Relaxed crystal structures

BaGe2S5 (Fd-3m), relaxed in r2SCAN+rVV10:
{"group": "Fd-3m", "origin": 2, "cell": {"a": 14.937}, "sites": [["Ba", "16c", 0, 0, 0], ["Ge", "32e", 0.2913, 0.2913, 0.2913], ["S", "32e", 0.2083, 0.2083, 0.2083], ["S", "48f", 0.4501, 0.125, 0.125]]}

BaSn2S5 (Fd-3m), relaxed in r2SCAN+rVV10:
{"group": "Fd-3m", "origin": 2, "cell": {"a": 15.496}, "sites": [["Ba", "16c", 0, 0, 0], ["Sn", "32e", 0.2879, 0.2879, 0.2879], ["S", "32e", 0.2018, 0.2018, 0.2018], ["S", "48f", 0.4422, 0.125, 0.125]]}

BaSi2Se5 (Fd-3m), relaxed in r2SCAN+rVV10:
{"group": "Fd-3m", "origin": 2, "cell": {"a": 15.424}, "sites": [["Ba", "16c", 0, 0, 0], ["Si", "32e", 0.2926, 0.2926, 0.2926], ["Se", "32e", 0.2097, 0.2097, 0.2097], ["Se", "48f", 0.451, 0.125, 0.125]]}

BaSn2S5 (Pccn), relaxed in r2SCAN+rVV10:
{"group": "Pccn", "cell": {"a": 6.674, "b": 10.689, "c": 11.355}, "sites": [["Ba", "4d", 0.25, 0.75, 0.8021], ["Sn", "8e", 0.2537, 0.0597, 0.0283], ["S", "4c", 0.25, 0.25, 0.1562], ["S", "8e", 0.0709, 0.8642, 0.0635], ["S", "8e", 0.45, 0.0287, 0.8495]]}

SrGe2S5 (Fd-3m), relaxed in r2SCAN+rVV10:
{"group": "Fd-3m", "origin": 2, "cell": {"a": 14.667}, "sites": [["Sr", "16c", 0, 0, 0], ["Ge", "32e", 0.2903, 0.2903, 0.2903], ["S", "32e", 0.2059, 0.2059, 0.2059], ["S", "48f", 0.4471, 0.125, 0.125]]}

CaGe2S5 (Fd-3m), relaxed in r2SCAN+rVV10:
{"group": "Fd-3m", "origin": 2, "cell": {"a": 14.455}, "sites": [["Ca", "16c", 0, 0, 0], ["Ge", "32e", 0.2896, 0.2896, 0.2896], ["S", "32e", 0.2041, 0.2041, 0.2041], ["S", "48f", 0.4447, 0.125, 0.125]]}

BaSi2Se5 (Pnma), relaxed in r2SCAN+rVV10:
{"group": "Pmcn", "cell": {"a": 10.752, "b": 6.012, "c": 13.052}, "sites": [["Ba", "4c", 0.75, 0.231, 0.0326], ["Si", "8d", 0.0847, 0.3422, 0.2031], ["Se", "8d", 0.081, 0.2445, 0.0427], ["Se", "8d", 0.091, 0.7294, 0.2116], ["Se", "4c", 0.25, 0.2407, 0.3079]]}
